Relaxed structures from a DFT study of an O vacancy holding one H in amorphous In-Ga oxide (In:Ga = 1:1)

They can include metastable forms and reference structures, such as a clean host or a free molecule. Learned potentials proposed many of the starting structures, and made any amorphous part.

A periodic cell (Ga36HIn36O107, charge +1), relaxed in r2SCAN:
180
Lattice="13.2648 0 0 0 13.2648 0 0 0 13.2648" pbc="T T T"
In 3.916 0.281 0.1
O 8.002 4.665 0.193
Ga 6.936 3.127 0.341
In 3.337 3.438 0.279
O 1.227 3.784 0.432
Ga 6.953 6.084 0.724
O 7.725 11.863 0.661
O 8.016 7.58 0.828
In 7.504 9.642 0.805
O 8.118 1.848 0.859
In 12.731 2.579 0.942
O 11.862 8.223 0.969
O 9.574 9.658 1.005
O 5.317 3.21 1.136
O 2.857 1.555 1.348
O 3.361 5.225 1.428
In 4.19 10.044 1.366
O 4.557 12.071 1.389
O 10.64 2.613 1.523
O 4.161 8.014 1.56
In 0.594 8.501 1.552
In 0.929 12.157 1.597
O 10.253 5.426 1.654
O 1.945 10.181 1.667
Ga 10.446 11.257 1.653
In 9.994 7.58 1.75
Ga 6.35 12.142 1.872
O 0.05 0.805 1.978
O 12.294 11.469 2.307
O 9.972 12.97 2.252
In 1.48 4.842 2.474
O 6.436 5.794 2.49
O 0.823 6.771 2.587
O 6.592 10.424 2.556
O 13.037 3.674 2.733
O 6.54 0.437 2.752
In 8.491 1.116 2.796
Ga 10.283 3.909 2.827
In 4.874 4.247 2.917
Ga 2.428 1.719 3.091
In 11.679 0.352 3.224
O 2.876 3.479 3.401
O 10.397 10.154 3.402
In 4.267 7.61 3.587
O 4.192 9.881 3.609
O 1.636 12.183 3.61
O 8.92 2.96 3.741
O 9.103 7.543 3.704
O 0.209 9.249 3.7
Ga 7.33 6.738 3.808
In 2.168 10.165 3.961
Ga 12.144 10.497 3.973
O 3.606 0.866 4.243
O 5.913 3.008 4.34
O 10.97 4.529 4.422
O 4.269 5.648 4.355
O 6.182 8.017 4.371
In 5.627 0.912 4.555
O 1.051 1.661 4.564
O 11.353 1.825 4.64
In 0.439 7.193 4.605
In 6.064 10.177 4.618
O 2.486 7.995 4.682
In 12.808 3.447 4.777
O 1.163 5.184 4.837
Ga 9.645 9.23 4.808
O 8.748 0.54 4.886
O 12.401 12.219 4.906
Ga 0.779 13.087 4.951
O 7.822 5.485 5.079
In 9.933 6.079 5.303
O 11.79 7.091 5.303
O 6.1 12.263 5.271
Ga 9.589 2.147 5.396
O 8.168 10.207 5.438
Ga 2.899 5.204 5.498
Ga 6.906 3.951 5.559
O 11.429 9.852 5.726
In 2.77 1.688 5.951
O 2.193 10.198 6.051
In 8.049 12.267 6.09
O 9.54 8.039 6.342
O 7.943 2.723 6.455
O 2.683 3.668 6.613
Ga 2.575 8.363 6.559
O 1.706 13.211 6.559
O 5.866 9.419 6.728
O 4.672 1.568 6.804
O 3.376 6.541 6.78
O 12.846 3.873 6.916
O 0.826 7.787 6.929
In 11.633 11.487 6.946
O 5.679 4.432 6.97
In 11.637 8.138 7.081
O 9.926 5.226 7.234
In 7.808 8.836 7.238
O 10.306 2.349 7.251
Ga 2.148 11.543 7.252
O 9.733 12.338 7.341
O 12.115 0.168 7.445
In 5.249 6.414 7.582
Ga 11.158 3.939 7.744
O 3.904 11.725 7.735
Ga 1.211 3.78 7.803
O 7.232 6.866 7.828
Ga 4.939 3.069 7.938
Ga 4.852 10.173 8.006
O 6.939 12.253 7.97
O 3.5 8.873 8.115
In 5.212 0.036 8.162
Ga 10.452 0.712 8.219
O 0.53 11.277 8.15
Ga 8.059 2.439 8.304
H 1.311 2.3 8.418
Ga 8.598 5.743 8.468
Ga 0.825 6.849 8.524
O 12.273 6.841 8.594
O 11.505 9.751 8.557
O 8.409 10.086 8.734
O 1.708 5.259 8.835
O 6.284 2.128 8.857
O 8.75 0.871 9.014
In 13.217 13.222 9.108
Ga 8.32 12.119 9.23
O 3.758 3.446 9.346
O 8.364 4.035 9.254
O 9.564 7 9.428
O 11.408 4.176 9.54
O 4.798 6.095 9.623
Ga 9.975 9.929 9.647
O 4.171 0.679 9.782
In 0.057 9.979 9.765
O 5.069 10.175 9.846
O 11.49 1.006 9.861
O 1.385 8.03 9.863
Ga 3.265 5.134 9.991
O 10.036 11.754 9.999
O 1.61 0.173 10.204
In 3.285 9.057 10.224
In 2.481 2 10.33
In 11.348 6.145 10.306
O 1.907 10.474 10.777
O 12.851 11.865 10.842
In 5.542 1.718 10.887
O 0.697 3.003 10.925
O 7.516 5.927 10.89
O 7.349 11.673 10.886
In 11.776 2.757 11.013
O 7.008 8.346 11.015
Ga 5.789 6.865 11.139
Ga 8.697 7.42 11.072
Ga 8.087 4.199 11.167
O -0.001 5.991 11.222
O 9.668 9.053 11.23
Ga 6.35 10.093 11.158
O 12.537 8.814 11.322
Ga 1.387 12.081 11.441
O 4.151 7.816 11.536
Ga 0.652 7.637 11.593
In 10.984 12.808 11.571
O 6.742 3.096 11.736
O 2.692 5.034 11.741
O 9.668 3.421 11.948
Ga 0.748 4.506 12.038
O 10.122 6.379 12.042
O 9.119 0.452 12.08
O 3.693 2.037 12.05
Ga 7.553 12.812 12.378
O 5.884 0.375 12.462
O 11.575 1.369 12.648
O 12.064 4.139 12.715
In 11.092 9.421 12.689
O 5.541 6.072 12.826
O 5.774 9.998 12.941
Ga 10.301 4.858 13.135
O 1.614 7.747 13.096
O 11.149 11.438 13.138
O 2.003 12.535 13.07
Ga 9.743 1.857 13.183
In 3.537 6.766 13.257

A periodic cell (Ga36HIn36O107, charge +1), relaxed in HSE06:
180
Lattice="13.2648 0 0 0 13.2648 0 0 0 13.2648" pbc="T T T"
In 3.902 0.271 0.106
O 7.966 4.671 0.176
Ga 6.929 3.129 0.35
In 3.323 3.418 0.311
O 1.222 3.767 0.412
Ga 6.949 6.094 0.731
O 7.707 11.861 0.659
In 7.499 9.644 0.829
O 8.13 1.873 0.881
In 12.734 2.576 0.941
O 8.008 7.589 0.866
O 11.843 8.236 0.975
O 9.565 9.662 1.009
O 5.312 3.221 1.147
O 2.864 1.537 1.367
O 3.343 5.226 1.399
In 4.172 10.04 1.38
O 4.558 12.054 1.37
O 10.653 2.638 1.503
O 10.239 5.431 1.625
O 4.131 8.02 1.571
In 0.582 8.489 1.554
In 0.922 12.144 1.602
O 1.931 10.165 1.671
Ga 10.45 11.253 1.652
In 9.985 7.583 1.755
O 0.006 0.776 1.946
Ga 6.342 12.138 1.87
O 12.295 11.442 2.293
O 9.975 12.955 2.285
In 1.489 4.855 2.468
O 6.449 5.786 2.498
O 0.792 6.765 2.591
O 6.596 10.433 2.569
O 13.092 3.647 2.73
O 6.548 0.429 2.752
In 8.494 1.102 2.799
Ga 10.26 3.915 2.807
In 4.891 4.249 2.923
Ga 2.457 1.737 3.11
In 11.682 0.346 3.225
O 2.898 3.496 3.367
O 10.405 10.136 3.408
In 4.27 7.62 3.591
O 4.192 9.883 3.613
O 1.649 12.166 3.596
O 8.935 2.941 3.739
O 9.111 7.53 3.711
O 0.215 9.246 3.709
Ga 7.333 6.732 3.818
In 2.168 10.153 3.965
Ga 12.148 10.491 3.968
O 3.624 0.89 4.267
O 4.263 5.656 4.329
O 5.923 3 4.354
O 10.983 4.558 4.371
O 6.184 8.021 4.357
In 5.637 0.904 4.544
O 1.074 1.649 4.549
O 11.357 1.828 4.621
In 0.44 7.19 4.607
In 6.068 10.178 4.62
O 2.49 7.993 4.681
In 12.798 3.449 4.754
O 1.178 5.196 4.824
Ga 9.642 9.232 4.811
O 8.733 0.538 4.892
O 12.415 12.225 4.884
Ga 0.8 13.079 4.929
O 7.833 5.474 5.079
In 9.951 6.079 5.3
O 11.802 7.093 5.328
O 6.114 12.265 5.259
Ga 9.594 2.127 5.396
O 8.171 10.209 5.44
Ga 2.907 5.215 5.488
Ga 6.92 3.939 5.572
O 11.436 9.864 5.734
In 2.769 1.678 5.972
O 2.211 10.193 6.05
In 8.045 12.265 6.097
O 9.544 8.046 6.342
O 7.961 2.728 6.479
O 1.719 13.194 6.536
O 2.676 3.668 6.584
Ga 2.583 8.356 6.56
O 5.885 9.448 6.736
O 4.651 1.556 6.844
O 3.419 6.546 6.761
O 12.849 3.875 6.888
O 0.843 7.778 6.931
In 11.619 11.493 6.937
O 5.685 4.408 6.983
In 11.636 8.155 7.083
O 10.34 2.331 7.224
O 9.932 5.208 7.218
In 7.811 8.834 7.239
Ga 2.153 11.535 7.252
O 9.733 12.347 7.329
O 12.119 0.139 7.467
In 5.261 6.374 7.603
Ga 11.166 3.922 7.724
O 3.907 11.717 7.749
Ga 1.215 3.794 7.778
O 7.234 6.857 7.811
Ga 4.938 3.053 7.957
Ga 4.846 10.161 8.014
O 6.942 12.293 7.975
O 3.495 8.873 8.122
In 5.195 0.027 8.187
Ga 10.455 0.712 8.218
O 0.556 11.28 8.175
Ga 8.041 2.44 8.328
H 1.308 2.305 8.389
Ga 8.6 5.725 8.447
Ga 0.819 6.866 8.532
O 12.27 6.876 8.603
O 11.515 9.768 8.561
O 8.422 10.092 8.716
O 1.706 5.275 8.811
O 6.277 2.128 8.886
O 8.76 0.881 9.013
In 13.211 13.205 9.127
Ga 8.311 12.128 9.237
O 3.735 3.449 9.338
O 8.353 4.041 9.266
O 9.559 6.969 9.413
O 11.415 4.158 9.521
O 4.791 6.091 9.629
Ga 9.979 9.946 9.64
O 4.169 0.694 9.797
In 0.06 9.995 9.782
O 11.494 1.004 9.86
O 1.373 8.044 9.874
O 5.065 10.165 9.853
Ga 3.252 5.138 9.983
O 10.02 11.764 10.009
O 1.59 0.198 10.224
In 3.274 9.067 10.226
In 2.48 2.008 10.34
In 11.341 6.116 10.279
O 1.913 10.489 10.777
In 5.53 1.719 10.912
O 0.7 3.017 10.897
O 7.501 5.937 10.902
O 7.337 11.672 10.888
O 12.85 11.877 10.854
In 11.794 2.751 11.001
Ga 8.698 7.415 11.043
O 7.011 8.35 11.007
Ga 5.782 6.88 11.146
Ga 8.073 4.216 11.195
O 13.244 5.998 11.222
O 9.696 9.032 11.205
Ga 6.341 10.089 11.17
O 12.566 8.867 11.362
Ga 1.388 12.09 11.445
O 4.131 7.817 11.526
Ga 0.636 7.641 11.599
In 10.968 12.818 11.578
O 6.744 3.08 11.745
O 2.673 5.047 11.722
O 9.663 3.44 11.956
Ga 0.757 4.509 12.021
O 10.128 6.363 12.006
O 9.107 0.455 12.097
O 3.681 2.039 12.067
Ga 7.543 12.808 12.38
O 5.868 0.367 12.466
O 11.561 1.38 12.63
O 12.077 4.127 12.697
In 11.079 9.425 12.691
O 5.535 6.119 12.84
O 5.783 9.98 12.955
Ga 10.34 4.865 13.114
O 1.595 7.729 13.104
O 11.117 11.436 13.127
O 1.998 12.524 13.081
Ga 9.737 1.88 13.172
In 3.529 6.777 13.256

A periodic cell (Ga36HIn36O107, net moment 1 μB), relaxed in r2SCAN:
180
Lattice="13.2648 0 0 0 13.2648 0 0 0 13.2648" pbc="T T T"
In 3.892 0.25 0.007
In 3.323 3.423 0.226
Ga 6.91 3.169 0.304
O 8.023 4.682 0.253
O 1.206 3.763 0.437
O 7.645 11.936 0.68
O 8.06 1.846 0.828
Ga 7.032 6.143 0.786
In 12.687 2.567 0.926
In 7.514 9.699 0.856
O 9.593 9.823 0.947
O 8.077 7.659 0.97
O 11.86 8.209 0.959
O 5.295 3.202 1.103
O 2.818 1.511 1.248
In 4.129 10.027 1.335
O 4.538 12.053 1.341
O 3.372 5.193 1.425
O 10.582 2.661 1.488
In 0.6 8.382 1.543
Ga 10.485 11.391 1.464
In 0.825 12.058 1.537
O 4.123 7.997 1.566
O 1.893 10.088 1.615
O 10.221 5.508 1.674
O 13.143 0.683 1.848
Ga 6.291 12.154 1.93
In 10.051 7.746 1.96
O 9.973 12.981 2.236
O 12.182 11.368 2.354
In 1.522 4.777 2.48
O 6.413 5.8 2.51
O 0.798 6.676 2.627
O 6.658 10.469 2.624
O 13.038 3.656 2.7
O 6.486 0.455 2.798
In 8.44 1.097 2.764
Ga 10.178 3.959 2.78
In 4.868 4.225 2.905
Ga 2.501 1.643 2.998
In 11.663 0.346 3.29
O 2.898 3.399 3.368
O 10.503 9.541 3.355
O 1.698 12.079 3.453
In 4.274 7.575 3.588
O 4.208 9.873 3.58
O 8.903 2.915 3.727
O 0.239 9.158 3.691
O 9.03 7.429 3.824
Ga 7.285 6.685 3.873
In 2.173 10.082 3.929
Ga 12.11 10.315 3.938
O 3.601 0.8 4.206
O 1.039 1.557 4.318
O 5.89 2.998 4.33
O 4.219 5.62 4.325
O 10.919 4.554 4.357
O 6.162 8.003 4.413
In 5.604 0.895 4.645
In 6.076 10.165 4.644
O 11.35 1.812 4.703
In 12.743 3.524 4.707
In 0.476 7.112 4.653
O 2.494 7.982 4.677
O 8.841 0.43 4.827
Ga 0.924 13.015 4.783
O 1.207 5.09 4.917
Ga 9.667 9.125 4.908
O 12.501 12.196 4.857
O 7.805 5.425 5.114
In 9.916 6.059 5.335
O 11.808 7.049 5.342
O 6.174 12.231 5.287
Ga 9.551 2.076 5.381
O 8.238 10.188 5.469
Ga 6.891 3.902 5.565
Ga 2.952 5.162 5.613
O 11.457 9.903 5.736
In 2.736 1.815 5.827
O 2.146 10.184 6.033
In 8.124 12.24 6.128
O 7.873 2.561 6.374
O 9.59 8.017 6.447
O 1.762 13.179 6.42
O 3.226 3.644 6.633
Ga 2.587 8.352 6.562
O 4.695 1.458 6.672
O 3.468 6.602 6.743
O 5.898 9.449 6.748
O 12.593 3.589 6.848
In 11.854 11.603 6.846
O 0.849 7.746 6.935
O 5.856 4.427 7.067
In 11.717 8.135 7.102
Ga 0.204 2.001 7.183
O 9.831 5.184 7.232
Ga 2.172 11.556 7.202
O 9.984 12.426 7.236
O 10.152 2.289 7.31
In 7.823 8.841 7.277
O 12.325 0.483 7.439
In 5.277 6.366 7.631
O 3.912 11.716 7.729
Ga 4.765 3.093 7.755
Ga 11.004 3.892 7.769
O 7.234 6.903 7.869
Ga 4.863 10.178 8.024
O 6.96 12.226 7.972
In 5.218 0.058 8.129
O 3.484 8.914 8.107
O 0.482 11.363 8.088
Ga 7.97 2.373 8.244
Ga 10.395 0.695 8.276
Ga 8.546 5.732 8.503
Ga 0.899 6.72 8.521
H 1.056 1.963 8.578
O 12.328 6.796 8.589
O 11.559 9.747 8.553
O 6.192 2.088 8.744
O 8.444 10.127 8.729
O 1.91 5.327 8.892
O 8.67 0.805 9.026
O 8.323 3.971 9.197
In 13.199 13.177 9.244
Ga 8.229 12.102 9.341
O 9.589 6.983 9.4
O 3.895 3.4 9.455
O 11.301 4.147 9.547
Ga 10.028 9.965 9.608
O 4.084 0.652 9.713
O 4.873 6.085 9.675
In 0.095 9.927 9.72
O 1.357 8.056 9.839
O 11.446 0.976 9.864
O 5.096 10.114 9.859
Ga 3.304 5.12 10.003
O 10.014 11.79 9.97
In 2.412 2.044 10.235
In 3.29 8.991 10.206
In 11.368 6.123 10.283
O 1.539 0.208 10.391
O 1.956 10.502 10.643
In 5.41 1.848 10.769
O 7.572 5.906 10.836
O 12.836 11.785 10.83
In 11.762 2.786 11.029
O 0.649 3.001 10.959
Ga 8.752 7.421 11.046
O 7.326 11.637 10.957
Ga 8.085 4.155 11.086
O 7.062 8.329 11.066
O 13.261 5.972 11.234
Ga 5.841 6.848 11.154
O 9.718 9.072 11.184
Ga 6.334 10.048 11.208
O 12.593 8.834 11.352
Ga 1.385 12.007 11.468
Ga 0.672 7.614 11.57
O 4.189 7.821 11.56
In 10.947 12.821 11.556
O 6.714 3.116 11.701
O 2.747 4.996 11.799
O 9.632 3.436 11.936
O 3.61 2.019 11.993
Ga 0.772 4.507 12.043
O 10.139 6.403 12.016
O 9.086 0.433 12.099
O 5.816 0.434 12.338
Ga 7.466 12.877 12.395
O 11.522 1.379 12.619
O 12.019 4.155 12.734
In 11.112 9.387 12.676
O 5.63 6.12 12.866
O 5.771 9.963 12.985
O 1.625 7.662 13.085
O 11.323 11.451 13.065
O 2.017 12.388 13.098
Ga 9.695 1.889 13.163
Ga 10.262 4.912 13.158
In 3.575 6.724 13.253

A periodic cell (Ga36HIn36O107, net moment 1 μB), relaxed in HSE06:
180
Lattice="13.2648 0 0 0 13.2648 0 0 0 13.2648" pbc="T T T"
In 3.886 0.247 0.012
In 3.317 3.421 0.235
Ga 6.91 3.172 0.312
O 7.997 4.687 0.259
O 1.2 3.75 0.42
O 7.636 11.934 0.68
O 8.073 1.865 0.848
Ga 7.031 6.151 0.799
In 12.691 2.567 0.921
In 7.514 9.7 0.878
O 8.077 7.667 0.998
O 11.845 8.221 0.97
O 9.588 9.834 0.966
O 5.292 3.223 1.105
O 2.839 1.51 1.256
O 4.542 12.041 1.322
O 3.355 5.198 1.399
In 4.126 10.027 1.365
O 10.598 2.67 1.474
In 0.59 8.375 1.547
Ga 10.486 11.406 1.454
In 0.832 12.046 1.544
O 4.101 8.006 1.584
O 1.885 10.077 1.617
O 10.219 5.504 1.651
O 13.128 0.666 1.826
Ga 6.287 12.155 1.926
In 10.046 7.745 1.969
O 12.186 11.344 2.33
O 9.98 12.975 2.269
In 1.524 4.789 2.463
O 6.419 5.802 2.522
O 0.78 6.675 2.634
O 6.641 10.474 2.626
O 13.073 3.639 2.696
O 6.5 0.443 2.808
In 8.445 1.091 2.771
Ga 10.173 3.959 2.763
In 4.875 4.228 2.906
Ga 2.519 1.665 3.002
In 11.676 0.359 3.28
O 2.905 3.42 3.333
O 10.512 9.513 3.373
O 1.706 12.057 3.448
In 4.274 7.579 3.598
O 4.202 9.874 3.595
O 8.923 2.902 3.722
O 0.245 9.157 3.698
O 9.035 7.416 3.832
Ga 7.286 6.685 3.887
In 2.171 10.069 3.942
Ga 12.111 10.307 3.925
O 3.616 0.823 4.209
O 1.064 1.545 4.304
O 5.897 2.994 4.337
O 10.929 4.582 4.321
O 4.206 5.623 4.301
O 6.161 8.011 4.404
In 5.609 0.891 4.644
In 6.076 10.169 4.647
O 11.355 1.823 4.679
In 12.734 3.542 4.689
In 0.478 7.109 4.657
O 2.494 7.976 4.681
O 8.823 0.437 4.843
O 12.508 12.209 4.827
Ga 0.94 13.011 4.764
O 1.21 5.098 4.916
Ga 9.673 9.13 4.923
O 7.809 5.421 5.119
In 9.93 6.065 5.329
O 6.185 12.232 5.279
Ga 9.557 2.068 5.381
O 11.819 7.056 5.365
O 8.243 10.191 5.473
Ga 6.894 3.9 5.573
Ga 2.958 5.157 5.603
O 11.47 9.922 5.741
In 2.739 1.792 5.838
O 2.171 10.17 6.042
In 8.123 12.237 6.131
O 7.891 2.582 6.393
O 1.771 13.156 6.401
O 9.595 8.026 6.454
O 3.233 3.628 6.604
Ga 2.595 8.334 6.568
O 4.691 1.438 6.688
O 3.507 6.597 6.721
O 12.594 3.58 6.819
O 5.915 9.482 6.757
In 11.863 11.634 6.814
O 0.859 7.743 6.942
O 5.846 4.41 7.071
In 11.723 8.15 7.109
Ga 0.196 1.993 7.165
O 9.843 5.174 7.214
Ga 2.167 11.545 7.204
O 9.993 12.426 7.231
O 10.18 2.278 7.283
In 7.821 8.838 7.279
O 12.331 0.472 7.433
In 5.278 6.331 7.66
Ga 4.753 3.078 7.755
Ga 11.012 3.879 7.751
O 3.902 11.703 7.753
O 7.231 6.895 7.852
Ga 4.851 10.162 8.033
O 6.966 12.258 7.972
In 5.204 0.046 8.145
O 3.493 8.886 8.119
O 0.47 11.367 8.083
Ga 10.387 0.697 8.268
Ga 7.946 2.377 8.258
Ga 8.551 5.721 8.471
Ga 0.892 6.746 8.539
H 1.021 1.947 8.572
O 12.324 6.812 8.598
O 11.563 9.729 8.578
O 8.448 10.125 8.719
O 6.177 2.09 8.761
O 1.928 5.374 8.891
O 8.672 0.818 9.019
O 8.313 3.98 9.2
In 13.197 13.181 9.237
Ga 8.221 12.099 9.342
O 3.862 3.392 9.438
O 9.58 6.947 9.396
O 11.31 4.126 9.531
Ga 10.025 9.967 9.609
O 4.099 0.652 9.731
O 4.882 6.06 9.691
In 0.081 9.949 9.743
O 11.446 0.971 9.851
O 1.333 8.082 9.857
O 5.086 10.107 9.869
Ga 3.301 5.114 10.008
O 9.995 11.789 9.978
In 3.272 9.005 10.212
In 2.422 2.039 10.253
In 11.364 6.094 10.264
O 1.54 0.216 10.37
O 1.953 10.525 10.63
In 5.414 1.839 10.785
O 12.838 11.813 10.83
O 0.656 3.006 10.935
O 7.56 5.909 10.871
In 11.78 2.777 11.018
Ga 8.75 7.407 11.031
O 7.312 11.636 10.955
Ga 8.075 4.164 11.096
O 7.06 8.329 11.051
O 13.248 5.98 11.239
Ga 5.835 6.856 11.165
O 9.737 9.047 11.173
Ga 6.326 10.04 11.216
O 12.625 8.895 11.411
O 4.16 7.809 11.543
Ga 1.387 12.026 11.459
In 10.929 12.834 11.546
Ga 0.652 7.622 11.583
O 6.719 3.103 11.707
O 2.738 4.984 11.793
O 9.624 3.452 11.943
O 3.616 2.021 12.003
Ga 0.78 4.507 12.027
O 10.15 6.386 11.989
O 9.074 0.438 12.109
O 5.809 0.425 12.347
Ga 7.46 12.868 12.395
O 11.511 1.387 12.599
O 12.027 4.14 12.714
In 11.094 9.391 12.686
O 5.624 6.17 12.888
O 5.786 9.944 12.998
O 11.272 11.456 13.04
Ga 10.288 4.913 13.141
O 1.609 7.645 13.097
O 2.005 12.397 13.096
Ga 9.691 1.905 13.154
In 3.571 6.744 13.261

A periodic cell (Ga36HIn36O107, charge -1), relaxed in r2SCAN:
180
Lattice="13.2648 0 0 0 13.2648 0 0 0 13.2648" pbc="T T T"
In 3.869 0.132 0.008
O 8.032 4.71 0.342
Ga 6.956 3.19 0.401
O 1.22 3.706 0.433
In 3.268 3.192 0.63
O 7.729 11.91 0.695
O 8.105 1.842 0.846
Ga 7.001 6.167 0.787
In 7.547 9.691 0.812
In 12.688 2.567 0.935
O 8.08 7.653 0.942
O 11.895 8.28 0.881
O 9.617 9.794 0.946
O 5.344 3.163 1.214
In 4.184 9.975 1.303
O 4.558 11.994 1.348
O 3.332 5.208 1.404
Ga 10.437 11.425 1.418
O 2.776 1.199 1.455
O 10.598 2.653 1.498
O 4.083 7.957 1.52
In 0.617 8.491 1.503
In 0.907 12.175 1.483
O 1.929 10.196 1.587
O 10.308 5.524 1.696
O 13.148 0.72 1.887
In 10.089 7.785 1.926
Ga 6.326 12.148 1.902
O 12.185 11.382 2.245
O 9.892 12.936 2.335
In 1.456 4.83 2.472
O 6.372 5.846 2.522
O 0.722 6.744 2.541
O 6.651 10.437 2.576
O 13.014 3.643 2.726
O 6.476 0.446 2.789
In 8.424 1.151 2.804
Ga 10.274 3.959 2.808
In 4.92 4.228 2.957
O 2.918 3.331 3.066
Ga 2.501 1.548 3.228
In 11.632 0.306 3.254
O 10.536 9.515 3.339
In 4.252 7.526 3.534
O 4.209 9.832 3.52
O 1.644 12.187 3.496
O 8.921 2.979 3.734
O 0.276 9.246 3.692
O 9.035 7.405 3.791
Ga 7.291 6.697 3.884
In 2.206 10.167 3.91
Ga 12.104 10.382 3.901
O 5.941 3.004 4.37
O 10.966 4.509 4.424
O 4.207 5.561 4.369
O 6.113 7.971 4.417
O 3.654 0.838 4.461
O 1.069 1.6 4.571
O 11.313 1.787 4.647
In 0.445 7.157 4.582
O 2.494 7.923 4.624
In 6.064 10.13 4.601
In 5.708 0.896 4.695
O 1.202 5.122 4.737
In 12.799 3.391 4.763
O 12.366 12.16 4.808
O 8.587 0.601 4.919
Ga 9.687 9.127 4.898
Ga 0.746 13.028 4.857
O 7.763 5.458 5.166
O 6.141 12.171 5.248
In 9.927 6.044 5.314
O 11.79 7.093 5.297
Ga 9.554 2.155 5.408
O 8.219 10.156 5.426
Ga 6.85 3.943 5.647
Ga 2.868 5.12 5.564
O 11.408 9.88 5.717
O 2.466 10.134 5.987
In 8.051 12.222 6.123
In 2.827 1.461 6.263
O 9.554 7.989 6.429
O 7.941 2.756 6.523
Ga 2.629 8.304 6.507
O 1.568 12.988 6.474
O 2.6 3.573 6.613
O 5.902 9.47 6.72
O 4.988 1.522 6.778
O 12.777 4.01 6.825
O 3.36 6.48 6.781
O 0.874 7.73 6.871
O 5.625 4.425 7.045
In 11.771 11.462 7.006
In 11.675 8.155 7.074
O 10.335 2.329 7.228
O 9.878 5.214 7.237
Ga 2.076 11.401 7.242
O 9.798 12.33 7.243
In 7.809 8.833 7.261
O 12.148 0.143 7.467
In 5.206 6.429 7.649
Ga 11.131 3.95 7.724
Ga 1.086 3.611 7.826
O 3.822 11.695 7.803
O 7.196 6.876 7.866
O 0.452 10.849 7.876
Ga 4.947 3.013 7.985
Ga 4.838 10.169 7.986
O 6.884 12.313 7.999
H 2.882 1.257 8.071
O 3.615 8.737 8.087
Ga 10.468 0.655 8.182
In 5.097 0.023 8.301
Ga 8.021 2.413 8.35
Ga 8.581 5.754 8.476
Ga 0.867 6.787 8.472
In 0.166 1.213 8.608
O 12.313 6.856 8.571
O 11.4 9.719 8.552
O 1.693 5.166 8.782
O 8.319 10.116 8.762
O 8.763 0.855 8.994
O 6.266 2.131 9.005
O 8.348 4.034 9.26
Ga 8.232 12.161 9.276
O 3.771 3.361 9.425
O 9.554 7.018 9.419
O 11.384 4.234 9.52
Ga 9.914 9.979 9.631
O 4.778 6.042 9.668
In 13.26 9.988 9.706
O 11.532 1.162 9.779
O 1.453 7.932 9.836
O 5.077 10.161 9.831
O 9.971 11.811 9.943
O 1.388 0.239 9.995
Ga 3.216 5.079 9.964
O 4.238 0.493 10.095
In 3.277 9.035 10.19
In 11.368 6.215 10.293
In 2.533 1.876 10.41
O 1.919 10.534 10.532
O 0.724 2.97 10.941
O 7.529 5.941 10.904
O 7.312 11.697 10.928
O 12.767 11.687 10.89
In 5.541 1.774 11.025
In 11.754 2.858 11.03
O 7.023 8.35 11.018
Ga 8.102 4.219 11.149
Ga 8.716 7.444 11.072
O 13.253 5.936 11.221
Ga 5.797 6.872 11.159
O 12.509 8.7 11.215
O 9.659 9.1 11.227
Ga 6.342 10.088 11.154
Ga 1.264 12.125 11.201
In 11.073 12.905 11.379
Ga 0.672 7.582 11.535
O 4.185 7.856 11.548
O 2.644 5.127 11.701
O 6.747 3.181 11.804
O 9.134 0.475 12.044
O 9.65 3.484 11.973
Ga 0.819 4.481 12.033
O 10.118 6.399 12.017
O 3.659 2.035 12.186
Ga 7.571 12.851 12.408
O 5.909 0.409 12.568
O 11.554 1.411 12.604
In 11.159 9.491 12.612
O 12.057 4.17 12.754
O 5.603 6.13 12.868
O 5.805 9.989 12.947
O 1.934 12.507 12.87
O 1.624 7.752 13.041
O 11.126 11.546 12.983
Ga 9.729 1.885 13.154
Ga 10.315 4.94 13.184
In 3.523 6.68 13.194
